Relaxed surfaces of TiCoSi (Pnma)

Miller indices refer to the conventional cell with roughly a = 6.1 Å, b = 3.7 Å, c = 6.8 Å. A slab's termination, or an adsorbate's site, needn't be the most stable one. Unless it was free, the lattice is the bulk crystal's, which may come from another functional.

A (101) slab with H added as an adsorbate (Co16HSi16Ti16), relaxed in RPBE with the first 24 atoms held:
49
Lattice="7.4692 0 0 0 9.2803 0 0 0 22.4467" pbc="T T F"
Si 0.934 6.743 6.059
Si 4.668 6.743 6.059
Ti 0.934 4.007 6.44
Ti 4.668 4.007 6.44
Ti 2.801 8.705 6.389
Ti 6.536 8.705 6.389
Co 2.801 2.332 6.897
Co 6.536 2.332 6.897
Si 0.934 1.151 7.025
Si 4.668 1.151 7.025
Co 2.801 6.264 7.229
Co 6.536 6.264 7.229
Co 0.934 8.158 7.932
Co 4.668 8.158 7.932
Si 2.801 4.144 8.236
Si 6.536 4.144 8.236
Co 0.934 2.857 8.701
Co 4.668 2.857 8.701
Ti 2.801 0.93 9.074
Ti 6.536 0.93 9.074
Ti 0.934 5.701 9.159
Ti 4.668 5.701 9.159
Si 2.801 7.581 9.19
Si 6.536 7.581 9.19
Si 0.934 1.706 10.752
Si 4.668 1.7 10.759
Ti 2.81 3.581 10.786
Ti 6.527 3.581 10.786
Ti 0.934 8.36 10.877
Ti 4.668 8.355 10.867
Co 2.792 6.426 11.258
Co 6.544 6.426 11.258
Si 0.934 5.13 11.673
Si 4.668 5.148 11.731
Co 2.797 1.119 12.01
Co 6.539 1.119 12.01
Co 0.934 3.018 12.716
Co 4.668 3.02 12.726
Si 2.79 8.135 12.886
Si 6.547 8.135 12.886
Co 0.934 6.905 13.112
Co 4.668 6.974 13.057
Ti 4.668 0.563 13.54
Ti 2.775 5.248 13.52
Ti 6.561 5.248 13.52
Ti 0.934 0.592 13.578
Si 2.799 2.523 13.891
Si 6.537 2.523 13.891
H 0.934 5.987 14.435

A (101) slab with H added as an adsorbate (Co16HSi16Ti16), relaxed in RPBE with the first 24 atoms held:
49
Lattice="7.4692 0 0 0 9.2803 0 0 0 22.4467" pbc="T T F"
Si 0.934 6.743 6.059
Si 4.668 6.743 6.059
Ti 0.934 4.007 6.44
Ti 4.668 4.007 6.44
Ti 2.801 8.705 6.389
Ti 6.536 8.705 6.389
Co 2.801 2.332 6.897
Co 6.536 2.332 6.897
Si 0.934 1.151 7.025
Si 4.668 1.151 7.025
Co 2.801 6.264 7.229
Co 6.536 6.264 7.229
Co 0.934 8.158 7.932
Co 4.668 8.158 7.932
Si 2.801 4.144 8.236
Si 6.536 4.144 8.236
Co 0.934 2.857 8.701
Co 4.668 2.857 8.701
Ti 2.801 0.93 9.074
Ti 6.536 0.93 9.074
Ti 0.934 5.701 9.159
Ti 4.668 5.701 9.159
Si 2.801 7.581 9.19
Si 6.536 7.581 9.19
Si 0.94 1.693 10.767
Si 4.662 1.693 10.767
Ti 2.801 3.578 10.772
Ti 6.536 3.568 10.784
Ti 0.939 8.343 10.876
Ti 4.663 8.343 10.876
Co 2.801 6.426 11.24
Co 6.536 6.405 11.236
Si 0.941 5.119 11.705
Si 4.661 5.119 11.705
Co 6.536 1.116 12.038
Co 2.801 1.132 12.059
Co 0.914 3.005 12.731
Co 4.688 3.005 12.731
Si 2.801 8.129 12.936
Si 6.536 8.101 12.905
Co 0.935 6.936 13.04
Co 4.667 6.936 13.04
Ti 6.536 5.219 13.484
Ti 2.801 5.253 13.504
Ti 0.896 0.538 13.561
Ti 4.706 0.538 13.561
Si 2.801 2.577 13.906
Si 6.536 2.473 13.976
H 2.801 1.642 15.181
